Relaxed structures from a DFT study of the asymmetric 26.5° grain boundary (7 -12 4)/(-13 -6 2) (Σ19) in L12 Al3Sc

They can include metastable forms and reference structures, such as a clean host or a free molecule. Learned potentials proposed many of the starting structures, and made any amorphous part.

A form of the boundary (309 Al and 103 Sc atoms), relaxed in r2SCAN:
412
Lattice="12.923 0 0.0008 1.2923 18.6826 0.0075 -0.4053 1.8156 30.0845" pbc="T T T"
Al 3.884 16.261 0.145
Al 10.34 16.261 0.127
Al 5.811 4.524 0.268
Sc 12.269 4.517 0.276
Al 2.606 11.445 0.447
Al 9.041 11.438 0.45
Sc 5.817 18.367 0.566
Al 12.275 18.368 0.56
Al 1.296 6.61 0.705
Al 7.742 6.618 0.687
Al 4.539 13.529 0.875
Sc 10.99 13.534 0.857
Al 6.448 1.801 0.988
Al 12.925 1.793 0.989
Al 9.682 8.711 1.119
Sc 3.252 8.714 1.152
Al 6.465 15.624 1.28
Al 12.925 15.638 1.273
Al 1.944 3.898 1.426
Sc 8.386 3.892 1.411
Al 11.637 10.806 1.535
Al 5.183 10.817 1.611
Sc 1.942 17.737 1.686
Al 8.396 17.744 1.695
Al 3.884 5.984 1.831
Al 10.321 5.996 1.82
Al 13.602 12.93 1.972
Al 2.585 1.163 2.139
Al 9.028 1.167 2.108
Sc 7.112 12.913 2.057
Sc 12.294 8.073 2.233
Al 5.825 8.107 2.281
Al 2.598 15.007 2.41
Al 9.051 15.008 2.404
Al 10.979 3.275 2.532
Sc 4.508 3.274 2.586
Al 1.344 10.181 2.693
Al 7.739 10.198 2.735
Al 4.525 17.109 2.816
Sc 10.973 17.119 2.815
Al 6.437 5.369 2.961
Al 12.918 5.359 2.965
Al 5.151 0.54 3.241
Al 11.63 0.552 3.225
Sc 3.238 12.301 3.176
Al 9.715 12.294 3.166
Al 1.963 7.422 3.389
Sc 8.382 7.479 3.433
Al 11.623 14.386 3.549
Al 5.174 14.364 3.604
Sc 0.655 2.66 3.683
Al 7.076 2.672 3.696
Al 10.359 9.582 3.751
Al 3.905 9.575 3.927
Sc 7.107 16.473 3.948
Al 13.553 16.483 3.945
Al 9.02 4.742 4.08
Al 2.583 4.744 4.16
Sc 12.375 11.698 4.157
Al 5.783 11.672 4.418
Al 2.575 18.594 4.369
Al 9.035 18.596 4.403
Sc 4.522 6.83 4.5
Al 10.968 6.866 4.497
Al 1.312 13.784 4.714
Sc 9.624 2.023 4.767
Al 7.774 13.754 4.799
Al 3.199 2.037 4.902
Al 13.021 8.909 4.86
Al 6.444 8.951 5.049
Al 9.672 15.848 5.083
Sc 3.219 15.867 5.058
Al 11.602 4.118 5.214
Sc 8.422 11.048 5.443
Al 11.644 18.013 5.447
Al 5.047 4.168 5.46
Al 2.03 11.073 5.515
Al 5.15 17.957 5.489
Sc 0.593 6.194 5.653
Al 7.035 6.188 5.654
Sc 5.769 1.438 5.853
Al 12.277 1.458 5.873
Al 2.674 8.141 6.116
Al 9.03 8.392 6.145
Al 10.411 13.029 6.088
Al 11.232 10.389 6.176
Al 3.801 13.173 6.163
Al 5.783 15.239 6.229
Sc 12.187 15.256 6.201
Al 1.385 3.505 6.489
Al 7.587 3.575 6.554
Al 1.279 17.241 6.595
Al 7.761 17.424 6.579
Sc 9.612 5.666 6.691
Sc 4.513 10.3 6.856
Al 13.013 12.536 6.929
Sc 1.862 0.642 7.082
Al 11.554 7.728 7.121
Al 6.388 12.619 7.118
Al 3.189 5.462 7.217
Al 10.202 2.948 7.275
Al 5.151 7.355 7.28
Sc 0.799 9.496 7.549
Al 1.835 14.679 7.537
Sc 8.44 14.731 7.453
Al 10.265 17.035 7.583
Al 3.821 16.614 7.745
Al 7.243 9.934 7.763
Al 12.006 4.794 8.005
Al 6.025 18.698 8.02
Sc 12.488 18.863 8.039
Sc 7.784 1.1 8.277
Al 7.192 6.024 8.337
Al 0.901 6.687 8.416
Sc 10.05 9.917 8.426
Al 0.179 2.438 8.611
Sc 3.654 2.679 8.615
Al 5.994 15.895 8.809
Al 3.138 8.143 8.874
Al 12.39 16.134 8.867
Sc 2.364 12.284 9.041
Al 9.552 7.272 9.121
Al 12.5 11.229 9.098
Al 8.526 12.262 9.104
Al 6.362 3.521 9.32
Al 1.784 17.487 9.327
Al 8.218 17.173 9.42
Al 10.207 2.179 9.599
Al 5.692 8.75 9.56
Sc 11.218 13.617 9.622
Al 5.115 13.295 9.701
Al 12.094 8.554 9.755
Al 4.239 18.599 9.882
Al 2.138 4.742 9.954
Sc 8.969 4.662 10.02
Al 10.733 18.317 10.082
Sc 4.896 5.95 10.226
Al 8.112 9.715 10.321
Al 1.645 9.856 10.3
Al 1.103 14.615 10.311
Al 5.604 0.944 10.418
Al 11.574 5.851 10.594
Sc 7.611 14.581 10.553
Al 12.185 0.938 10.66
Al 4.338 10.85 10.675
Sc 3.726 15.778 10.766
Al 10.653 10.961 10.926
Al 1.696 2.217 10.976
Al 10.13 15.813 11.03
Al 8.055 2.104 11.092
Al 7.533 7.033 11.122
Sc 1.151 7.16 11.197
Al 4.326 3.321 11.441
Al 6.865 11.979 11.387
Al 13.344 12.156 11.408
Al 6.249 17.004 11.451
Sc 12.759 16.969 11.536
Al 3.7 8.281 11.688
Al 10.903 3.368 11.754
Sc 10.12 8.237 11.778
Al 3.058 13.186 11.832
Al 9.492 13.192 12.005
Al 6.884 4.449 12.085
Al 2.429 18.136 12.065
Sc 8.809 18.148 12.121
Al 0.473 4.463 12.175
Sc 6.242 9.37 12.376
Al 12.704 9.434 12.37
Al 5.603 14.342 12.505
Al 12.062 14.358 12.501
Al 3.048 5.602 12.623
Sc 4.975 19.345 12.585
Al 9.494 5.586 12.744
Al 11.431 19.34 12.661
Sc 2.387 10.58 12.919
Al 8.81 10.556 12.996
Al 1.766 15.483 13.001
Al 6.237 1.81 13.184
Al 5.597 6.735 13.201
Al 8.195 15.532 13.157
Sc 12.751 1.805 13.272
Al 12.092 6.757 13.322
Al 4.966 11.728 13.467
Sc 11.409 11.74 13.56
Al 4.34 16.673 13.575
Al 2.387 3.003 13.685
Al 10.776 16.687 13.69
Sc 8.828 2.965 13.782
Al 1.751 7.927 13.872
Al 8.197 7.912 13.881
Al 1.093 12.904 14.059
Sc 7.547 12.904 14.12
Sc 4.96 4.128 14.239
Al 6.899 17.839 14.207
Al 13.36 17.832 14.19
Al 11.43 4.134 14.389
Al 4.327 9.092 14.434
Al 10.776 9.084 14.487
Sc 3.677 14.047 14.623
Al 10.129 14.065 14.686
Al 3.06 19.021 14.735
Al 7.551 5.29 14.843
Al 9.496 19.002 14.798
Sc 1.096 5.303 14.893
Al 0.444 10.255 15.042
Al 6.906 10.255 15.042
Al 6.261 15.221 15.241
Sc 12.716 15.207 15.191
Al 4.315 1.508 15.286
Al 10.752 1.49 15.348
Al 3.683 6.445 15.398
Sc 10.135 6.463 15.461
Al 3.036 11.426 15.597
Al 9.485 11.418 15.649
Al 2.382 16.376 15.695
Sc 8.852 16.382 15.845
Al 0.452 2.678 15.894
Al 6.913 2.671 15.877
Sc 6.265 7.606 15.964
Al 12.719 7.606 16.025
Al 5.615 12.598 16.203
Al 12.061 12.583 16.212
Sc 4.984 17.546 16.302
Al 3.036 3.823 16.394
Al 11.425 17.508 16.399
Al 9.472 3.837 16.509
Sc 2.403 8.77 16.524
Al 8.846 8.783 16.617
Al 1.72 13.753 16.762
Sc 1.061 18.705 16.811
Al 5.617 4.978 16.927
Al 8.215 13.775 16.883
Al 7.574 18.7 16.9
Al 12.046 5.027 17.082
Al 5.002 9.954 17.088
Sc 11.425 9.93 17.165
Al 4.318 14.924 17.34
Al 2.381 1.17 17.422
Sc 8.837 1.165 17.498
Al 10.764 14.908 17.461
Al 1.75 6.152 17.583
Al 8.209 6.168 17.579
Al 1.108 11.076 17.714
Sc 7.57 11.14 17.708
Al 13.339 16.047 17.909
Sc 5.003 2.362 17.963
Al 11.383 2.374 18.019
Al 6.928 16.062 17.999
Al 4.32 7.318 18.079
Al 10.754 7.324 18.252
Sc 3.692 12.273 18.306
Al 2.909 17.142 18.33
Al 10.111 12.229 18.396
Sc 1.053 3.541 18.548
Al 7.563 3.506 18.633
Al 9.486 17.189 18.643
Al 0.468 8.354 18.676
Al 6.946 8.531 18.697
Sc 12.661 13.35 18.886
Al 6.279 13.477 18.962
Al 5.757 18.406 18.992
Al 3.681 4.697 19.054
Al 12.116 18.293 19.107
Al 3.159 9.55 19.158
Sc 10.086 4.732 19.318
Al 9.474 9.66 19.409
Al 1.627 19.573 19.424
Sc 6.201 5.929 19.531
Al 2.238 14.659 19.489
Al 8.208 19.566 19.665
Al 12.709 5.895 19.773
Al 12.167 10.654 19.784
Al 5.7 10.795 19.763
Sc 8.916 14.56 19.858
Al 3.079 2.193 20.002
Sc 4.843 15.848 20.064
Al 11.674 15.768 20.129
Al 9.573 1.911 20.202
Al 1.718 11.956 20.329
Al 8.697 7.215 20.383
Sc 2.594 6.893 20.461
Al 8.12 11.76 20.524
Al 3.605 18.331 20.485
Al 5.594 3.337 20.663
Al 12.028 3.023 20.757
Al 7.45 16.99 20.764
Al 5.286 8.248 20.98
Sc 11.448 8.226 21.043
Al 1.312 9.281 20.986
Al 4.26 13.238 20.962
Al 1.422 4.376 21.216
Al 10.674 12.368 21.21
Al 7.818 4.615 21.275
Sc 10.158 17.831 21.469
Al 13.632 18.072 21.472
Sc 3.762 10.593 21.658
Al 12.911 13.823 21.668
Al 6.62 14.487 21.747
Sc 6.028 19.41 21.806
Sc 1.324 1.647 22.045
Al 7.787 1.813 22.064
Al 1.806 15.716 22.079
Al 9.991 3.896 22.339
Al 6.569 10.577 22.321
Al 3.547 3.475 22.501
Al 11.977 5.831 22.547
Sc 13.013 11.014 22.535
Sc 5.371 5.779 22.631
Al 8.661 13.156 22.804
Al 3.61 17.562 22.809
Al 10.623 15.049 22.867
Al 7.424 7.891 22.966
Al 2.258 12.782 22.963
Sc 11.95 19.868 23.002
Al 0.799 7.974 23.155
Sc 9.299 10.21 23.228
Sc 4.2 14.844 23.393
Al 6.051 3.086 23.505
Al 12.533 3.269 23.489
Al 6.225 16.936 23.53
Al 12.427 17.005 23.595
Sc 1.625 5.254 23.883
Al 8.029 5.271 23.855
Al 10.011 7.337 23.921
Al 2.58 10.121 23.908
Al 4.782 12.119 23.939
Al 3.401 7.481 23.996
Al 11.138 12.369 23.968
Al 1.535 19.052 24.211
Sc 8.043 19.072 24.23
Al 6.777 14.322 24.43
Sc 13.219 14.316 24.43
Al 2.168 2.498 24.637
Al 8.662 2.553 24.595
Al 11.782 9.438 24.569
Sc 5.39 9.462 24.641
Al 8.765 16.342 24.624
Al 2.21 16.392 24.87
Sc 10.593 4.643 25.025
Al 4.14 4.662 25.001
Al 7.368 11.559 25.035
Al 0.791 11.601 25.224
Al 10.613 18.473 25.181
Al 6.038 6.756 25.285
Sc 4.188 18.487 25.316
Al 12.5 6.726 25.37
Al 2.844 13.644 25.587
Sc 9.29 13.68 25.584
Al 4.777 1.914 25.681
Al 11.237 1.917 25.715
Al 8.029 8.838 25.666
Sc 1.437 8.812 25.927
Al 11.229 15.766 25.924
Al 4.792 15.768 26.003
Al 0.259 4.027 26.139
Sc 6.705 4.037 26.136
Al 9.907 10.935 26.157
Al 3.453 10.929 26.333
Al 6.736 17.838 26.388
Sc 13.157 17.85 26.401
Al 2.189 6.124 26.535
Al 8.638 6.146 26.48
Sc 5.43 13.031 26.651
Al 11.849 13.088 26.695
Al 8.661 19.97 26.842
Al 4.096 8.216 26.917
Sc 10.574 8.209 26.908
Al 2.182 19.958 26.859
Al 7.375 15.141 27.123
Al 0.894 15.152 27.119
Sc 2.839 3.391 27.269
Al 9.287 3.401 27.268
Al 6.073 10.313 27.349
Al 12.468 10.329 27.391
Sc 9.304 17.237 27.498
Al 2.833 17.235 27.552
Al 4.761 5.502 27.68
Al 11.214 5.503 27.674
Al 7.987 12.403 27.803
Sc 1.518 12.437 27.851
Al 11.227 19.347 27.945
Sc 6.7 7.597 28.027
Al 4.784 19.344 27.976
Al 0.209 7.58 28.112
Al 3.491 14.514 28.264
Al 9.928 14.526 28.253
Al 5.416 2.766 28.389
Sc 11.869 2.773 28.398
Al 2.175 9.705 28.549
Al 8.629 9.693 28.472
Sc 5.426 16.618 28.673
Al 11.868 16.612 28.658
Al 0.887 4.872 28.811
Al 7.347 4.886 28.803
Sc 10.56 11.796 28.932
Al 4.13 11.799 28.964
Al 0.887 18.718 29.095
Al 7.364 18.71 29.096
Sc 2.822 6.976 29.227
Al 9.273 6.981 29.209
Al 6.07 13.892 29.397
Al 12.516 13.9 29.379
Al 1.537 2.143 29.524
Sc 7.995 2.143 29.518
Al 4.771 9.073 29.634
Al 11.206 9.065 29.637
Sc 1.543 15.993 29.808
Al 8.001 15.986 29.816
Al 9.928 4.249 29.939
Al 3.472 4.249 29.957
Al 0.241 11.157 30.085
Sc 6.702 11.157 30.085

A form of the boundary (309 Al and 103 Sc atoms), relaxed in r2SCAN:
412
Lattice="12.923 0 -0.0006 1.2923 18.6826 0.008 -0.4085 2.1549 30.1029" pbc="T T T"
Al 10.341 16.267 0.131
Al 3.885 16.264 0.155
Al 5.806 4.517 0.275
Sc 12.265 4.512 0.276
Al 2.609 11.448 0.443
Al 9.043 11.443 0.431
Sc 5.815 18.365 0.571
Al 12.275 18.37 0.562
Al 1.294 6.603 0.711
Al 7.736 6.615 0.697
Al 4.54 13.535 0.875
Sc 10.992 13.542 0.855
Al 6.447 1.796 0.986
Al 12.923 1.789 0.989
Al 9.679 8.704 1.106
Sc 3.247 8.711 1.155
Al 6.47 15.634 1.29
Al 12.928 15.644 1.279
Al 1.941 3.891 1.427
Sc 8.384 3.893 1.407
Al 11.633 10.808 1.512
Al 5.181 10.818 1.599
Sc 1.943 17.737 1.694
Al 8.396 17.746 1.703
Al 3.879 5.979 1.839
Al 10.317 5.995 1.822
Sc 7.118 12.922 2.032
Al 13.606 12.935 1.956
Al 2.584 1.158 2.145
Al 9.03 1.167 2.109
Sc 12.288 8.071 2.226
Al 5.819 8.095 2.279
Al 2.6 15.011 2.425
Al 9.05 15.022 2.411
Al 10.976 3.274 2.534
Sc 4.506 3.269 2.589
Al 1.338 10.178 2.669
Al 7.741 10.197 2.703
Al 4.525 17.104 2.841
Sc 10.977 17.122 2.83
Al 6.43 5.37 2.97
Al 12.916 5.358 2.967
Al 9.712 12.31 3.139
Al 5.147 0.536 3.248
Al 11.632 0.548 3.237
Sc 3.24 12.291 3.161
Al 1.955 7.417 3.392
Sc 8.378 7.484 3.436
Al 5.181 14.361 3.616
Al 11.625 14.397 3.552
Sc 0.653 2.657 3.682
Al 7.081 2.677 3.687
Al 10.348 9.581 3.704
Al 3.899 9.561 3.911
Sc 7.104 16.477 3.986
Al 13.56 16.486 3.971
Al 9.016 4.751 4.09
Sc 12.36 11.692 4.106
Al 2.574 4.743 4.16
Al 5.805 11.654 4.351
Al 2.587 18.585 4.386
Al 9.035 18.603 4.402
Sc 4.507 6.833 4.515
Al 10.96 6.881 4.502
Al 1.31 13.766 4.711
Sc 9.624 2.026 4.769
Al 13.018 8.913 4.847
Al 7.772 13.76 4.785
Al 3.2 2.027 4.898
Al 6.439 8.943 5.043
Sc 3.227 15.845 5.115
Al 9.673 15.866 5.115
Al 11.6 4.13 5.212
Al 1.994 11.031 5.436
Sc 8.428 11.036 5.371
Al 5.03 4.179 5.472
Al 5.164 17.949 5.535
Al 11.624 18.015 5.485
Sc 0.573 6.2 5.664
Al 7.023 6.205 5.663
Sc 5.782 1.454 5.836
Al 12.289 1.457 5.875
Al 3.89 13.099 5.963
Al 10.357 13.063 6.019
Al 2.638 8.148 6.13
Al 11.185 10.377 6.089
Al 9.014 8.416 6.18
Sc 12.207 15.247 6.219
Al 5.778 15.233 6.309
Al 1.393 3.501 6.473
Al 7.58 3.616 6.54
Al 1.277 17.246 6.632
Al 7.779 17.462 6.63
Sc 9.619 5.702 6.708
Sc 4.504 10.311 6.819
Al 12.888 12.512 6.851
Al 6.484 12.54 6.982
Sc 1.878 0.628 7.102
Al 11.537 7.804 7.132
Al 10.202 2.981 7.247
Al 3.157 5.497 7.218
Al 5.13 7.4 7.306
Sc 0.759 9.587 7.536
Al 1.821 14.512 7.502
Sc 8.38 14.761 7.474
Al 7.26 9.976 7.733
Al 10.305 16.988 7.685
Al 3.719 16.536 7.855
Al 12.022 4.811 8.031
Al 6.07 18.817 8.045
Sc 12.49 18.925 8.064
Al 2.401 11.886 8.204
Sc 7.811 1.194 8.287
Al 7.193 6.135 8.344
Al 0.86 6.773 8.418
Sc 10.063 10.156 8.406
Al 0.224 2.452 8.611
Sc 3.652 2.762 8.645
Sc 4.53 13.758 8.829
Al 3.102 8.233 8.89
Al 6.036 16.224 8.867
Al 12.572 16.18 8.853
Al 9.513 7.46 9.084
Al 12.579 11.433 9.147
Al 8.458 12.417 9.206
Al 6.374 3.648 9.339
Al 1.808 17.722 9.391
Al 8.276 17.334 9.468
Al 10.226 2.32 9.591
Al 5.631 8.952 9.551
Sc 11.168 13.779 9.616
Al 12.091 8.741 9.748
Al 4.287 18.772 9.916
Sc 8.983 4.815 10.026
Al 2.18 4.887 9.97
Al 10.754 18.457 10.123
Sc 4.912 6.112 10.255
Al 8.09 9.89 10.31
Al 1.658 10.094 10.286
Al 1.229 14.653 10.319
Al 5.629 1.112 10.446
Al 4.22 11.144 10.492
Al 11.576 6.023 10.565
Sc 7.61 14.773 10.576
Al 12.159 1.083 10.701
Al 10.652 11.131 10.939
Sc 3.723 16.079 10.905
Al 1.692 2.378 11.006
Al 8.076 2.258 11.096
Al 7.528 7.205 11.113
Al 10.15 15.968 11.087
Sc 1.155 7.33 11.173
Al 6.727 12.18 11.308
Al 4.336 3.481 11.453
Al 13.349 12.317 11.467
Sc 12.79 17.098 11.544
Al 6.275 17.186 11.508
Al 3.7 8.49 11.64
Al 10.91 3.528 11.747
Sc 10.115 8.41 11.761
Al 3.093 13.346 11.792
Al 9.476 13.353 12.018
Al 6.893 4.614 12.086
Al 2.419 18.328 12.124
Sc 8.824 18.313 12.149
Al 0.475 4.632 12.17
Sc 6.22 9.559 12.361
Al 12.704 9.61 12.364
Al 5.574 14.519 12.494
Al 12.054 14.507 12.522
Al 3.053 5.778 12.623
Sc 4.977 19.515 12.61
Al 9.493 5.758 12.734
Al 11.436 19.493 12.686
Sc 2.393 10.746 12.937
Al 8.783 10.731 12.978
Al 1.761 15.634 13.045
Al 6.243 1.985 13.185
Al 5.603 6.915 13.201
Al 8.193 15.696 13.181
Sc 12.75 1.976 13.283
Al 12.092 6.931 13.304
Al 4.948 11.898 13.485
Sc 11.389 11.903 13.593
Al 4.34 16.853 13.627
Al 2.388 3.181 13.691
Al 10.779 16.844 13.711
Sc 8.83 3.135 13.779
Al 1.748 8.104 13.857
Al 8.191 8.09 13.878
Al 1.092 13.061 14.092
Sc 7.52 13.066 14.111
Sc 4.962 4.303 14.236
Al 6.905 18.013 14.234
Al 13.356 17.992 14.207
Al 11.434 4.311 14.373
Al 4.338 9.273 14.436
Al 10.766 9.247 14.485
Sc 3.676 14.219 14.654
Al 10.115 14.23 14.703
Al 7.548 5.468 14.838
Al 3.055 19.202 14.76
Al 9.493 19.167 14.81
Sc 1.099 5.488 14.886
Al 0.441 10.425 15.051
Al 6.903 10.425 15.051
Sc 12.707 15.363 15.216
Al 10.751 1.649 15.342
Al 4.313 1.684 15.292
Al 6.258 15.382 15.264
Al 3.691 6.62 15.399
Sc 10.13 6.631 15.448
Al 3.039 11.603 15.617
Al 9.467 11.578 15.665
Al 2.371 16.54 15.729
Al 6.901 2.838 15.868
Al 0.449 2.859 15.895
Sc 8.844 16.548 15.866
Sc 6.285 7.784 15.991
Al 12.713 7.79 16.01
Al 12.058 12.746 16.245
Al 5.614 12.76 16.224
Sc 4.976 17.716 16.323
Al 3.026 4.007 16.391
Al 11.418 17.669 16.411
Al 9.465 3.998 16.475
Sc 2.416 8.948 16.509
Al 8.858 8.952 16.617
Al 1.714 13.92 16.798
Sc 1.056 18.875 16.819
Al 5.612 5.155 16.921
Al 8.202 13.935 16.901
Al 7.562 18.865 16.917
Al 12.045 5.216 17.057
Al 5.022 10.119 17.124
Sc 11.413 10.104 17.165
Al 2.369 1.358 17.416
Al 4.313 15.093 17.368
Sc 8.829 1.335 17.492
Al 10.753 15.072 17.479
Al 1.751 6.344 17.58
Al 8.232 6.332 17.608
Al 1.101 11.24 17.738
Sc 7.585 11.292 17.741
Al 13.331 16.218 17.932
Sc 4.982 2.538 17.953
Al 11.387 2.522 17.978
Al 6.912 16.237 18.015
Al 4.33 7.498 18.084
Al 10.712 7.505 18.31
Sc 3.69 12.441 18.341
Al 2.896 17.322 18.355
Al 10.106 12.361 18.462
Al 7.53 3.665 18.594
Sc 1.015 3.753 18.557
Al 0.457 8.534 18.635
Al 9.469 17.369 18.649
Al 7.079 8.671 18.794
Sc 12.651 13.52 18.928
Al 3.656 4.883 19.015
Al 6.277 13.645 18.989
Al 5.729 18.593 19.005
Al 12.113 18.472 19.096
Sc 10.082 4.772 19.197
Al 3.153 9.719 19.163
Al 1.646 19.767 19.401
Sc 6.195 6.078 19.526
Al 2.229 14.827 19.537
Al 9.586 9.706 19.609
Al 8.177 19.739 19.656
Al 12.577 6.197 19.783
Al 12.147 10.756 19.816
Al 5.715 10.96 19.792
Sc 8.893 14.739 19.847
Al 3.051 2.393 19.979
Sc 4.823 16.035 20.076
Al 11.626 15.964 20.132
Al 9.518 2.079 20.186
Al 1.714 12.109 20.354
Sc 2.638 7.072 20.486
Al 3.58 18.531 20.511
Al 5.53 3.516 20.634
Al 8.174 11.898 20.551
Al 11.998 3.129 20.711
Al 7.432 17.203 20.763
Al 5.347 8.434 20.896
Al 1.226 9.417 20.955
Al 4.292 13.391 21.018
Al 7.769 4.627 21.235
Al 1.233 4.671 21.249
Al 10.703 12.618 21.212
Sc 9.276 7.093 21.273
Sc 10.153 18.089 21.457
Al 13.582 18.399 21.49
Sc 3.743 10.694 21.696
Al 12.945 14.077 21.684
Al 6.612 14.716 21.758
Sc 5.994 19.657 21.815
Al 11.404 8.964 21.898
Sc 1.316 1.925 22.038
Al 7.736 2.034 22.057
Al 1.784 16.04 22.071
Al 10.086 4.315 22.247
Al 3.5 3.862 22.417
Al 6.545 10.875 22.369
Sc 5.425 6.09 22.628
Al 11.985 6.338 22.6
Sc 13.046 11.263 22.566
Al 8.675 13.451 22.796
Al 10.648 15.353 22.884
Al 3.604 17.869 22.855
Al 2.268 13.046 22.97
Sc 11.927 20.222 23
Al 7.321 8.31 23.12
Al 0.918 8.338 23.251
Sc 9.301 10.54 23.283
Sc 4.187 15.148 23.394
Al 6.026 3.389 23.472
Al 12.529 3.605 23.47
Al 6.226 17.235 23.562
Al 12.413 17.349 23.629
Al 8.028 5.618 23.793
Sc 1.599 5.604 23.883
Al 4.791 12.435 23.922
Al 2.621 10.473 24.013
Al 11.167 12.702 23.972
Al 3.448 7.788 24.083
Al 9.916 7.751 24.139
Al 1.516 19.393 24.227
Sc 8.023 19.397 24.266
Al 6.783 14.645 24.439
Sc 13.232 14.65 24.438
Al 2.182 2.836 24.617
Al 8.641 2.901 24.567
Al 8.776 16.672 24.63
Sc 5.377 9.814 24.731
Al 11.812 9.82 24.666
Al 2.206 16.72 24.89
Al 4.132 4.985 24.987
Sc 10.579 5.006 24.987
Al 7.367 11.907 25.059
Al 10.605 18.823 25.204
Al 6.033 7.091 25.317
Al 0.788 11.938 25.255
Sc 4.181 18.824 25.333
Al 12.496 7.085 25.391
Al 2.845 13.969 25.6
Sc 9.298 14.017 25.587
Al 4.771 2.247 25.7
Al 11.219 2.266 25.716
Al 8.001 9.196 25.751
Al 11.231 16.107 25.942
Sc 1.445 9.158 25.996
Al 4.79 16.099 26.012
Al 0.245 4.364 26.131
Sc 6.702 4.374 26.116
Al 9.907 11.29 26.191
Al 3.458 11.269 26.398
Al 6.725 18.173 26.415
Sc 13.152 18.194 26.419
Al 8.625 6.489 26.486
Al 2.18 6.454 26.55
Sc 5.427 13.367 26.666
Al 11.851 13.434 26.71
Sc 10.565 8.56 26.941
Al 2.174 20.303 26.865
Al 8.659 20.314 26.854
Al 4.093 8.541 26.963
Al 0.89 15.493 27.135
Al 7.375 15.481 27.132
Sc 2.828 3.728 27.272
Al 9.281 3.746 27.261
Al 6.064 10.654 27.399
Al 12.468 10.672 27.433
Sc 9.299 17.581 27.513
Al 2.829 17.577 27.568
Al 4.755 5.829 27.691
Al 11.206 5.839 27.677
Al 7.986 12.755 27.823
Sc 1.517 12.78 27.876
Al 4.775 19.683 27.993
Al 11.222 19.692 27.957
Al 0.199 7.916 28.146
Sc 6.687 7.929 28.069
Al 3.489 14.855 28.28
Al 9.926 14.872 28.263
Al 5.409 3.104 28.399
Sc 11.863 3.113 28.408
Al 8.624 10.032 28.503
Al 2.172 10.043 28.59
Sc 5.421 16.958 28.695
Al 11.865 16.959 28.675
Al 0.877 5.207 28.822
Al 7.336 5.216 28.812
Sc 10.559 12.139 28.947
Al 4.127 12.146 28.996
Al 0.883 19.062 29.113
Al 7.358 19.054 29.116
Sc 2.813 7.308 29.247
Al 9.265 7.316 29.227
Al 6.069 14.235 29.405
Al 12.511 14.248 29.391
Al 1.53 2.48 29.54
Sc 7.991 2.485 29.531
Al 4.762 9.407 29.671
Al 11.196 9.402 29.659
Sc 1.54 16.339 29.826
Al 8 16.334 29.827
Al 9.921 4.587 29.947
Al 3.464 4.583 29.97
Al 0.238 11.496 30.103
Sc 6.699 11.496 30.103
